Relaxed structures: amorphous SiO2/HfO2 with an oxide layer of 75% Nb and 25% Sm

Each slab has the added oxide between SiO2 below and HfO2 above. Learned potentials melted, quenched and relaxed it. DFT then relaxed only its middle, for up to 12 steps.

A slab (Hf24Nb6O114Si24Sm2), relaxed in r2SCAN:
170
Lattice="10.5 0 0 0 10.5 0 0 0 30" pbc="T T F"
O 3.506 0.895 5.328
O 6.03 0.002 5.456
O 0.724 1.404 5.479
O 8.492 1.073 5.556
O 3.828 8.836 5.767
Si 4.524 10.298 5.992
Si 2.151 1.126 6.211
Si 9.848 1.529 6.336
O 1.508 7.546 6.329
Si 7.138 0.727 6.401
O 4.62 3.964 6.441
O 7.426 4.479 6.385
O 1.972 4.996 6.537
O 9.909 5.659 6.619
O 9.697 3.078 6.742
Si 2.565 8.672 6.812
O 1.912 10.171 6.933
O 6.497 2.115 6.972
Si 6.124 3.7 7.044
Si 0.924 6.165 7.003
O 2.488 2.455 7.107
Si 3.104 3.962 7.108
Si 8.919 4.444 7.09
O 4.598 0.019 7.63
O 9.974 0.565 7.649
O 7.571 10.186 7.585
O 3.237 8.404 8.286
Si 8.942 10.105 8.467
O 6.092 4.233 8.587
O 3.309 4.565 8.573
O 0.801 6.593 8.572
O 8.658 4.427 8.709
O 9.435 8.549 8.701
Si 4.135 9.627 8.914
Si 0.134 7.756 9.496
Si 7.333 4.264 9.635
O 3.175 0.069 9.764
O 5.214 9.031 9.918
Si 3.559 5.236 9.996
O 4.581 6.498 9.998
O 8.698 0.037 10.081
O 0.935 1.155 10.143
O 1.062 8.937 10.123
O 0.474 3.809 10.43
Si 1.801 10.344 10.548
O 7.15 2.964 10.566
O 7.425 5.531 10.609
O 2.2 5.75 10.727
O 10.269 6.716 10.734
O 4.186 4.04 10.879
Si 5.01 7.777 10.925
Si 0.695 5.272 11.133
Si 0.554 2.361 11.176
O 6.501 7.681 11.541
Si 8.733 0.543 11.654
O 9.614 1.9 11.736
Si 6.945 6.2 11.981
O 2.105 10.293 12.128
Si 6.976 2.661 12.175
O 3.987 7.83 12.181
O 7.318 1.072 12.257
O 1.618 2.325 12.392
Si 4.607 4.171 12.424
O 5.613 5.481 12.596
O 5.444 2.838 12.745
O 0.318 5.194 12.655
O 9.306 9.979 12.82
O 7.805 3.819 12.94
Sm 10.126 7.229 13.118
O 8.01 6.378 13.161
Si 2.045 0.991 13.271
O 3.379 4.742 13.293
Nb 3.437 6.652 13.645
O 1.783 7.207 13.879
O 0.819 0.482 14.206
O 3.272 1.284 14.203
Si 9.952 10.162 14.411
Nb 7.917 4.865 14.642
O 10.133 8.615 14.871
O 9.489 5.864 15.271
O 4.26 6.855 15.255
O 7.846 3.184 15.368
O 9.297 0.479 15.642
O 6.482 5.455 15.552
O 5.946 0.945 16.028
O 3.331 4.314 16.023
Sm 3.571 2.108 16.23
Nb 10.092 7.184 16.607
Hf 4.636 5.432 16.731
Nb 7.008 2.136 16.77
O 1.376 7.473 16.979
O 1.389 2.236 17.108
O 5.563 3.403 17.104
O 8.814 8.435 17.093
Nb 10.423 0.942 17.269
O 8.951 2.383 17.407
O 1.208 10.105 17.597
O 9.769 6.466 18.297
O 4.195 6.778 18.267
O 9.282 10.455 18.576
O 6.859 1.691 18.699
O 3.707 1.769 18.656
Hf 1.931 8.486 18.675
O 3.637 4.299 18.84
O 7.053 7.04 18.802
O 3.717 9.429 18.843
O 6.97 9.479 18.939
O 0.144 4.213 19.042
Nb 8.644 8.359 19.049
O 7.157 4.193 19.071
O 0.189 1.754 19.179
Hf 1.884 2.988 19.196
Hf 5.37 8.234 19.243
Hf 5.319 3.05 19.292
Hf 8.94 3.052 19.354
O 0.056 8.614 19.49
O 1.9 6.808 19.922
Hf 3.579 5.69 20.334
Hf 0.078 5.787 20.301
Hf 10.468 0.117 20.373
Hf 3.598 0.438 20.358
Hf 7.058 0.441 20.402
Hf 7.127 5.727 20.403
O 8.821 6.953 20.565
O 5.334 1.618 20.707
O 8.705 1.627 20.716
O 2.096 1.734 20.682
O 5.271 6.876 20.692
O 1.883 9.666 20.715
O 1.896 4.437 20.836
O 5.296 4.372 20.842
O 8.885 4.47 20.885
O 5.321 9.584 20.863
O 8.684 9.556 20.862
O 0.078 0.269 22.506
O 3.573 0.267 22.51
O 7.076 0.268 22.512
O 0.079 5.518 22.502
O 3.564 5.519 22.503
O 7.069 5.518 22.498
O 0.078 2.992 22.705
O 3.576 2.991 22.703
O 7.08 2.993 22.7
O 0.072 8.243 22.698
O 3.571 8.243 22.704
O 7.073 8.242 22.695
Hf 1.826 4.109 22.991
Hf 5.326 4.108 22.984
Hf 8.829 4.107 22.987
Hf 1.822 9.36 22.991
Hf 5.323 9.36 22.994
Hf 8.824 9.36 22.99
Hf 0.078 1.521 24.094
Hf 3.577 1.522 24.094
Hf 7.079 1.525 24.094
Hf 0.072 6.774 24.088
Hf 3.569 6.77 24.088
Hf 7.071 6.772 24.083
O 1.825 0.229 24.466
O 5.326 0.23 24.467
O 8.831 0.229 24.464
O 1.829 2.671 24.521
O 5.33 2.672 24.514
O 8.827 2.672 24.521
O 1.823 5.48 24.465
O 5.319 5.479 24.453
O 8.822 5.481 24.454
O 1.818 7.922 24.517
O 5.324 7.919 24.516
O 8.819 7.922 24.515

A slab (Hf24Nb6O114Si24Sm2), relaxed in r2SCAN:
170
Lattice="10.5 0 0 0 10.5 0 0 0 30" pbc="T T F"
O 4.682 3.587 5.406
O 3.889 1.062 5.49
O 7.399 4.626 5.518
O 5.248 6.187 5.483
O 4.439 8.883 5.58
O 2.062 2.992 5.842
O 0.279 1.008 5.922
Si 5.783 4.693 5.901
Si 3.622 2.554 6.129
O 9.86 3.636 6.094
O 8.658 9.953 6.178
O 9.553 6.292 6.252
Si 5.192 7.603 6.278
Si 4.602 10.347 6.287
Si 0.587 2.57 6.414
Si 8.778 4.847 6.418
O 6.201 0.14 6.455
O 6.732 8.081 6.555
O 0.325 8.695 6.689
Si 10.162 10.208 6.72
Si 7.301 9.563 6.957
Si 10.303 7.266 7.343
O 5.727 4.439 7.493
O 4.367 7.405 7.648
O 3.867 2.398 7.748
O 4.069 10.345 7.832
O 0.714 2.523 8.03
O 8.222 4.952 7.965
O 1.017 6.368 7.959
O 10.142 0.188 8.274
O 9.318 7.638 8.587
O 7.586 9.566 8.56
Si 6.739 4.906 8.651
Si 4.22 1.172 8.774
Si 10.347 1.604 9.041
Si 4.479 6.776 9.121
O 8.9 2.26 9.263
O 3.214 5.787 9.32
O 5.939 6.125 9.277
Si 1.615 6.066 9.45
O 5.655 1.316 9.472
Si 8.378 8.532 9.575
O 3.105 1.206 9.902
O 6.966 3.898 9.899
O 0.736 4.887 10.136
O 4.543 8.044 10.18
O 7.129 7.941 10.422
O 0.565 1.454 10.469
Si 8.144 2.974 10.499
O 1.487 7.298 10.466
Si 1.957 0.786 10.933
O 9.299 8.858 10.899
O 1.84 9.712 10.897
Si 5.958 1.224 11.056
Si 5.788 8.488 11.125
O 7.427 1.801 11.376
O 9.199 3.766 11.409
Si 10.373 4.868 11.526
O 5.965 10.128 11.454
Si 1.769 8.323 11.68
O 9.614 6.282 11.79
O 4.883 2.053 11.918
O 4.589 5.449 12.039
Si 9.542 7.859 12.217
O 2.38 1.262 12.402
O 3.07 8.039 12.557
O 0.891 4.431 12.702
O 5.702 8.002 12.654
O 0.52 8.286 12.709
Si 3.72 1.909 13.036
Nb 4.196 6.611 13.233
O 8.524 8.049 13.47
O 3.202 3.289 13.671
Si 1.981 4.339 13.905
Sm 6.927 9.636 13.931
O 4.383 0.896 14.123
O 2.661 5.777 14.11
O 8.332 0.911 14.596
O 5.273 6.644 14.868
O 1.141 3.835 15.22
O 8.822 4.646 15.201
O 1.974 10.196 15.348
O 5.349 9.253 15.545
Nb 3.775 10.476 15.736
Sm 8.73 7.017 15.759
O 0.315 7.971 15.934
O 8.031 9.232 15.977
Nb 8.563 0.501 16.332
Nb 10.09 4.035 16.277
Nb 4.99 7.45 16.544
O 3.334 8.805 16.838
Nb 1.325 9.078 16.868
O 3.644 1.189 17.032
O 3.666 6.287 17.024
O 6.777 6.757 17.005
O 7.009 1.205 17.062
O 10.264 5.695 17.101
O 10.392 10.418 17.067
O 9.648 2.379 17.196
O 1.415 7.796 18.525
O 5.132 7.713 18.683
O 8.728 7.731 18.711
O 1.748 10.322 18.731
O 1.706 2.381 18.777
O 8.604 0.207 18.908
Hf 0.068 1.137 18.858
O 5.08 2.416 18.895
O 8.558 5.167 18.892
O 5.084 10.362 18.896
Hf 6.668 1.111 19.048
O 1.647 5.231 18.97
O 5.178 5.22 18.968
Hf 3.419 1.258 19.138
Hf 3.406 6.347 19.064
Hf 10.354 6.434 19.123
Hf 6.911 6.489 19.081
O 10.185 2.708 20.165
O 7.088 2.685 20.273
Hf 1.624 3.77 20.337
Hf 8.655 9.127 20.288
Hf 5.146 3.815 20.368
Hf 8.617 3.935 20.448
O 3.314 7.877 20.446
Hf 1.62 9.043 20.354
Hf 5.105 9.018 20.359
O 6.911 7.949 20.498
O 3.355 2.679 20.647
O 10.398 7.928 20.598
O 10.477 10.485 20.692
O 3.405 5.16 20.809
O 10.371 5.207 20.829
O 3.352 10.427 20.81
O 6.848 10.425 20.805
O 6.878 5.211 20.861
O 1.631 4.045 22.478
O 5.129 4.044 22.477
O 8.625 4.046 22.48
O 1.64 9.295 22.474
O 5.141 9.294 22.479
O 8.636 9.297 22.475
O 1.633 1.324 22.668
O 5.134 1.323 22.675
O 8.633 1.327 22.672
O 1.634 6.573 22.672
O 5.136 6.574 22.674
O 8.635 6.574 22.673
Hf 3.383 0.21 22.958
Hf 6.884 0.21 22.961
Hf 10.383 0.211 22.954
Hf 3.384 5.46 22.959
Hf 6.883 5.459 22.962
Hf 10.383 5.46 22.961
Hf 1.63 2.796 24.061
Hf 5.13 2.798 24.063
Hf 8.63 2.796 24.065
Hf 1.637 8.048 24.06
Hf 5.138 8.047 24.064
Hf 8.637 8.047 24.062
O 3.379 4.095 24.435
O 6.874 4.092 24.438
O 10.376 4.092 24.434
O 3.388 9.346 24.435
O 6.889 9.343 24.437
O 10.386 9.343 24.427
O 6.882 1.649 24.489
O 10.383 1.649 24.485
O 3.378 1.652 24.484
O 3.386 6.904 24.484
O 6.888 6.9 24.489
O 10.387 6.901 24.488

A slab (Hf24Nb6O114Si24Sm2), relaxed in r2SCAN:
170
Lattice="10.5 0 0 0 10.5 0 0 0 30" pbc="T T F"
O 6.337 0.711 5.43
O 6.951 3.549 5.36
O 4.456 2.57 5.731
O 8.089 6.135 5.686
O 9.718 8.455 5.743
Si 6.037 2.273 5.872
O 7.079 8.586 5.912
O 1.895 8.942 5.894
O 0.237 0.528 6.037
Si 7.242 4.876 6.333
Si 8.378 7.651 6.278
Si 0.393 9.435 6.336
O 2.039 2.406 6.367
O 3.613 6.975 6.422
O 4.548 9.423 6.402
Si 6.135 9.835 6.352
O 5.799 5.492 6.726
Si 3.227 8.515 6.749
Si 0.662 1.818 6.943
O 9.952 2.892 6.858
Si 3.451 2.865 6.986
O 3.433 4.455 7.269
Si 4.321 5.8 7.292
O 6.229 2.314 7.469
O 8.01 4.345 7.677
O 6.647 10.227 7.849
O 8.595 7.397 7.865
O 0.296 9.447 7.949
Si 8.977 3.139 8.141
O 2.76 8.645 8.323
O 3.767 2.085 8.404
Si 6.831 1.205 8.47
O 0.946 1.65 8.554
O 8.358 1.677 8.572
O 4.397 6.359 8.789
Si 1.286 8.733 9.011
O 0.512 7.299 9.188
Si 9.378 7.409 9.258
O 9.808 3.493 9.468
O 5.976 1.384 9.814
Si 4.373 1.672 9.871
Si 0.634 2.604 9.859
O 1.76 3.802 9.967
O 8.95 6.083 10.068
O 8.953 8.723 10.184
O 3.692 0.288 10.282
Si 4.189 6.609 10.371
O 1.61 9.294 10.469
O 4.151 8.199 10.582
O 2.77 6.009 10.912
Si 3.176 9.437 10.938
O 4.156 2.738 11.066
O 5.427 5.968 11.23
O 0.557 1.864 11.261
Si 1.808 4.76 11.262
Si 9.376 5.828 11.61
O 0.263 5.027 11.792
Si 8.62 8.473 11.759
O 7.129 7.852 11.874
O 9.685 7.32 12.242
O 7.945 5.347 12.256
Si 6.62 6.348 12.252
O 3.145 9.471 12.519
Si 3.803 3.022 12.632
O 2.424 3.963 12.551
O 8.859 9.604 12.9
O 6.188 0.813 13.286
Sm 0.885 1.965 13.419
O 3.21 1.782 13.531
O 4.988 3.579 13.541
O 6.097 6.405 13.802
Si 2.284 9.253 13.838
O 9.092 1.773 13.944
O 1.374 7.885 13.933
O 1.074 10.314 13.996
Nb 7.645 0.276 14.101
Nb 10.14 8.507 14.602
O 8.9 7.243 14.874
O 3.474 9.299 14.938
Sm 4.932 2.016 15.109
O 6.944 9.415 15.123
O 8.306 4.595 15.178
Nb 6.913 5.899 15.417
Nb 8.746 2.821 15.547
O 7.173 1.693 15.573
O 0.156 3.137 15.614
O 9.471 10.04 15.593
O 5.786 4.633 16.246
O 0.993 5.867 16.411
O 0.558 8.407 16.411
Si 3.586 9.556 16.521
O 2.498 0.207 16.845
O 6.884 7.102 16.754
O 5.038 10.139 16.902
O 3.941 2.788 17.133
O 3.246 8.125 17.248
Hf 6.905 9.301 17.161
Hf 0.144 4.341 17.401
O 8.87 3.04 17.464
Nb 1.601 7.225 17.544
Hf 9.924 9.863 17.646
O 8.127 0.21 17.713
O 8.723 8.261 18.049
Nb 4.886 4.21 18.087
Hf 2.501 1.643 18.2
O 1.488 3.338 18.236
O 3.614 5.563 18.187
O 0.521 0.925 18.613
O 6.131 2.52 18.672
O 6.583 5.147 18.813
O 9.148 5.199 18.8
O 6.193 8.376 18.844
O 0.856 8.537 18.806
O 1.165 5.807 18.954
Hf 7.707 6.92 19.183
Hf 7.79 3.543 19.266
O 3.606 1.197 19.711
O 4.271 3.892 19.944
Hf 2.95 5.471 20.216
O 9.308 10.158 20.263
O 9.536 3.189 20.361
Hf 10.376 1.252 20.517
Hf 5.322 1.855 20.509
O 9.281 7.035 20.545
O 3.865 7.202 20.477
Hf 10.414 5.219 20.59
Hf 5.312 8.519 20.616
Hf 0.096 8.601 20.666
O 6.041 0.023 20.903
O 6.83 3.231 21.028
O 1.564 4.04 20.991
O 6.716 7.196 21.005
O 1.311 6.867 21.126
O 1.252 10.412 21.108
O 0.121 1.758 22.694
O 5.37 1.758 22.701
O 0.121 5.258 22.696
O 5.37 5.257 22.702
O 0.122 8.757 22.697
O 5.372 8.757 22.701
O 2.648 1.753 22.896
O 7.896 1.753 22.897
O 2.649 5.253 22.895
O 7.897 5.254 22.896
O 2.65 8.753 22.893
O 7.899 8.752 22.897
Hf 1.537 0.003 23.18
Hf 6.786 0.002 23.186
Hf 1.536 3.503 23.179
Hf 6.785 3.503 23.185
Hf 1.536 7.003 23.179
Hf 6.785 7.003 23.185
Hf 4.121 1.751 24.286
Hf 9.374 1.752 24.28
Hf 4.12 5.252 24.285
Hf 9.373 5.253 24.281
Hf 4.121 8.751 24.284
Hf 9.374 8.751 24.283
O 0.168 0.006 24.653
O 2.976 0.002 24.708
O 5.417 0.005 24.658
O 8.228 0.002 24.709
O 0.168 3.504 24.651
O 2.976 3.504 24.707
O 5.417 3.505 24.659
O 8.228 3.503 24.707
O 0.169 7.005 24.654
O 2.975 7.002 24.706
O 5.417 7.006 24.659
O 8.228 7.002 24.71

A slab (Hf24Nb6O114Si24Sm2), relaxed in r2SCAN:
170
Lattice="10.5 0 0 0 10.5 0 0 0 30" pbc="T T F"
O 7.549 8.555 5.352
O 9.002 6.321 5.533
O 10.416 8.448 5.488
O 5.518 10.246 5.696
O 6.22 2.295 5.883
Si 8.935 7.883 5.893
O 3.552 1.296 5.993
O 8.865 1.651 6.076
O 2.024 6.709 6.145
O 2.268 9.375 6.105
O 0.997 1.225 6.222
O 8.237 4.099 6.343
O 0.493 4.634 6.291
Si 5.123 1.172 6.373
Si 1.264 8.144 6.392
Si 6.49 9.203 6.431
Si 2.34 0.419 6.627
Si 7.66 2.62 6.595
Si 9.44 5.14 6.561
Si 10.136 1.412 7.046
Si 1.809 5.321 7.012
O 3.163 4.462 7.314
O 5.609 8.139 7.286
O 8.773 8.165 7.501
O 7.305 10.165 7.479
O 9.89 0.076 7.925
O 0.75 8.021 7.941
O 5.156 1.197 8.011
O 9.471 5.821 8.039
O 10.246 2.674 8.075
O 2.434 0.303 8.237
O 7.465 2.416 8.199
Si 8.641 9.618 8.203
O 1.423 5.681 8.565
O 5.323 3.706 8.711
Si 4.047 4.688 8.706
O 4.529 6.225 8.717
Si 0.167 6.698 8.737
Si 5.025 7.752 8.762
Si 6.013 2.256 8.908
O 3.753 8.69 9.178
Si 2.838 9.989 9.578
Si 10.317 2.814 9.657
O 6.249 7.861 9.827
O 8.435 9.433 9.773
O 1.342 2.544 10.141
O 3.306 4.312 10.089
O 9.933 4.293 10.24
O 10.332 7.1 10.239
O 6.198 1.783 10.434
O 9.307 1.797 10.401
O 1.465 9.702 10.439
O 3.723 0.412 10.569
Si 7.325 8.688 10.701
Si 2.357 3.454 11.044
O 6.54 9.822 11.498
Si 9.789 7.375 11.74
O 8.225 7.773 11.686
Si 6.38 0.894 11.795
Si 10.359 4.499 11.795
O 1.454 4.483 11.924
Si 9.276 1.687 12.024
Si 0.997 9.905 12.003
Si 3.542 0.914 12.117
O 3.074 2.456 12.06
O 10.388 0.56 12.348
O 0.277 8.481 12.41
O 7.762 1.401 12.514
O 9.795 5.87 12.461
O 9.64 3.232 12.582
O 5.05 0.974 12.718
O 2.397 10.388 12.758
O 6.144 4.493 13.984
Sm 8.328 4.568 14.43
O 8.078 6.768 14.656
O 2.737 1.719 14.914
O 3.324 4.517 15.161
O 9.456 2.854 15.337
O 4.317 9.706 15.274
Nb 5.224 4.917 15.495
O 0.789 10.104 15.492
O 4.751 6.742 15.677
Nb 2.6 10.432 15.783
Nb 3.051 3.021 16.29
O 8.263 0.586 16.411
O 4.912 3.135 16.412
O 9.388 5.242 16.413
Nb 8.393 6.986 16.433
O 9.632 8.343 16.474
O 6.793 5.106 16.661
Hf 4.779 8.415 16.683
O 1.365 4.071 16.809
O 6.853 8.105 16.899
Nb 9.779 10.27 16.889
Nb 10.046 3.403 16.957
O 2.784 8.804 17.083
O 2.87 1.05 17.247
O 0.156 1.498 17.305
O 8.509 3.299 18.236
Sm 7.028 1.279 18.439
O 3.054 3.198 18.465
O 5.429 9.678 18.473
O 3.071 6.502 18.624
O 8.31 6.648 18.555
O 8.342 9.828 18.581
O 0.348 9.858 18.584
O 0.545 6.555 18.744
O 5.885 3.218 18.778
O 5.761 6.594 18.787
Hf 7.004 4.88 18.869
O 0.495 3.232 18.973
Hf 1.9 8.228 18.998
Hf 1.795 1.389 19.058
Hf 1.822 4.894 19.058
Hf 7.03 8.283 19.088
O 2.657 10.097 19.293
O 8.52 1.352 20.166
Hf 4.5 3.092 20.233
Hf 9.691 6.578 20.246
Hf 9.541 3.067 20.315
O 8.484 4.818 20.338
Hf 4.396 6.505 20.279
Hf 9.625 10.017 20.255
Hf 4.366 10.089 20.307
O 3.236 1.552 20.472
O 3.262 4.767 20.491
O 3.291 8.183 20.506
O 5.733 1.218 20.578
O 8.496 8.272 20.553
O 0.495 1.233 20.675
O 0.56 4.933 20.748
O 5.826 4.861 20.702
O 0.544 8.329 20.677
O 5.797 8.389 20.729
O 4.645 3.075 22.378
O 9.897 3.078 22.368
O 4.646 6.572 22.377
O 9.897 6.571 22.367
O 4.65 10.072 22.375
O 9.9 10.07 22.367
O 1.924 3.066 22.569
O 7.171 3.071 22.573
O 1.925 6.566 22.572
O 7.173 6.569 22.573
O 1.927 10.067 22.566
O 7.174 10.069 22.568
Hf 0.815 1.316 22.851
Hf 6.062 1.319 22.861
Hf 0.811 4.817 22.854
Hf 6.059 4.821 22.863
Hf 0.814 8.316 22.852
Hf 6.063 8.32 22.861
Hf 3.395 3.066 23.962
Hf 8.649 3.07 23.955
Hf 3.397 6.566 23.962
Hf 8.65 6.568 23.956
Hf 3.397 10.066 23.959
Hf 8.651 10.068 23.953
O 4.692 1.319 24.333
O 9.944 1.322 24.321
O 4.69 4.821 24.336
O 9.943 4.822 24.328
O 4.692 8.318 24.332
O 9.945 8.318 24.324
O 2.25 1.314 24.383
O 7.505 1.319 24.383
O 2.249 4.814 24.384
O 7.503 4.819 24.386
O 2.25 8.318 24.383
O 7.504 8.321 24.384

A slab (Hf24Nb6O114Si24Sm2), relaxed in r2SCAN:
170
Lattice="10.5 0 0 0 10.5 0 0 0 30" pbc="T T F"
O 5.884 4.93 5.397
O 6.747 2.186 5.483
O 7.482 9.965 5.549
O 4.007 6.961 5.682
O 6.456 7.503 5.695
O 4.28 2.982 5.846
O 2.08 8.963 5.889
O 2.395 1.121 5.965
O 1.711 3.65 6.049
O 1.597 6.34 6.019
Si 5.82 3.424 6.053
Si 5.43 6.338 6.125
Si 7.099 0.85 6.35
Si 2.645 7.499 6.371
O 8.898 7.745 6.408
Si 7.484 8.54 6.361
Si 2.865 2.581 6.486
O 9.919 5.189 6.468
Si 1.023 4.974 6.66
Si 1.762 10.338 6.72
O 0.201 0.15 7.049
O 5.765 0.5 7.249
Si 9.241 6.435 7.298
O 8.332 1.097 7.369
O 6.34 3.605 7.594
O 5.428 6.012 7.74
O 7.07 8.876 7.909
O 7.943 5.783 7.989
O 2.886 7.628 7.976
O 3.097 2.569 8.085
Si 9.657 0.679 8.18
O 2.472 10.2 8.164
O 1.308 4.886 8.262
Si 6.574 5.019 8.376
O 10.321 6.966 8.419
Si 6.027 9.979 8.5
Si 3.154 8.936 8.897
O 10.076 2.051 8.974
O 4.735 9.194 9.028
O 9.408 9.966 9.2
Si 0.663 5.919 9.344
O 6.717 0.339 9.688
Si 3.253 2.495 9.693
O 6.428 4.927 9.97
O 4.145 3.762 10.1
O 1.944 6.343 10.182
O 1.78 2.636 10.323
Si 0.307 2.039 10.431
O 10.041 5.306 10.371
O 2.614 8.918 10.398
O 3.905 1.217 10.498
Si 9.771 9.776 10.77
Si 5.158 4.666 10.948
O 0.233 8.521 10.999
O 0.226 0.58 11.094
Si 6.99 0.324 11.277
O 4.386 6.039 11.315
O 10.072 2.974 11.524
Si 2.781 6.195 11.538
O 8.331 9.93 11.57
Si 9.655 4.518 11.702
O 7.286 1.838 11.84
Si 1.73 8.845 11.836
O 5.601 10.286 11.941
Si 4.142 0.544 11.974
O 8.108 4.467 12.154
O 2.352 4.738 12.154
O 5.686 3.916 12.285
O 2.374 7.438 12.466
O 2.875 10.162 12.525
Si 7.117 3.235 12.655
O 10.363 5.001 13.088
O 0.766 9.338 13.14
O 4.379 1.667 13.182
Nb 1.529 3.951 13.644
O 1.639 2.142 13.663
O 7.498 3.052 14.229
Hf 1.395 0.108 14.379
O 9.266 7.435 14.611
O 2.87 4.548 14.774
Sm 8.83 5.09 14.973
Nb 4.594 1.351 15.054
O 6.058 0.306 15.198
O 10.341 1.174 15.322
O 0.372 4.124 15.377
O 3.122 0.352 15.516
Sm 8.043 1.14 15.833
O 0.816 9.276 15.814
O 0.934 6.598 16.114
Nb 10.038 7.982 16.127
O 4.806 2.64 16.406
Nb 2.204 5.303 16.461
Hf 0.377 2.532 16.635
O 3.679 6.284 16.766
O 8.803 6.3 16.845
O 8.811 9.653 16.841
O 8.872 2.967 16.869
O 2.228 3.246 17.116
Hf 3.909 2.582 18.261
O 5.048 0.764 18.356
O 10.412 1.583 18.374
O 1.919 5.364 18.412
O 10.099 8.027 18.39
O 7.864 1.031 18.546
O 2.532 0.993 18.593
O 10.06 4.42 18.59
O 4.891 8.151 18.576
O 7.554 4.446 18.729
O 4.535 4.549 18.656
O 7.655 8.065 18.691
O 2.377 8.192 18.655
Hf 8.834 6.197 18.833
Nb 8.796 9.611 18.761
Hf 3.668 6.466 18.851
Nb 8.864 2.884 19.011
Hf 3.691 9.794 19.008
Hf 6.256 0.996 20.021
Hf 1.108 1.203 20.039
Hf 0.973 8.074 20.039
O 10.295 9.925 19.959
O 5.093 2.645 20.068
Hf 6.035 4.512 20.088
Hf 1.001 4.64 20.091
Hf 6.204 8.031 20.131
O 10.309 6.354 20.271
O 10.167 2.831 20.45
O 2.26 2.941 20.387
O 5.072 6.328 20.358
O 7.573 2.723 20.521
O 7.553 6.31 20.523
O 5.059 9.835 20.493
O 7.624 9.819 20.46
O 2.352 6.362 20.582
O 2.282 9.88 20.568
O 1.175 1.099 22.197
O 6.427 1.096 22.199
O 1.171 4.586 22.207
O 6.422 4.586 22.201
O 1.174 8.085 22.197
O 6.425 8.086 22.195
O 3.7 1.089 22.388
O 8.95 1.093 22.395
O 3.696 4.585 22.401
O 8.947 4.59 22.404
O 3.696 8.083 22.386
O 8.947 8.091 22.392
Hf 2.58 2.836 22.687
Hf 7.832 2.84 22.689
Hf 2.579 6.334 22.686
Hf 7.832 6.339 22.684
Hf 2.584 9.837 22.674
Hf 7.834 9.841 22.682
Hf 5.166 1.086 23.779
Hf 10.419 1.09 23.782
Hf 5.167 4.584 23.784
Hf 10.416 4.589 23.79
Hf 5.165 8.084 23.774
Hf 10.416 8.089 23.779
O 1.208 9.841 24.141
O 6.455 9.837 24.146
O 1.208 2.836 24.161
O 4.016 2.832 24.213
O 6.456 2.838 24.158
O 9.268 2.839 24.218
O 1.206 6.341 24.158
O 4.017 6.339 24.21
O 6.455 6.338 24.151
O 9.266 6.344 24.212
O 4.017 9.834 24.199
O 9.269 9.84 24.21
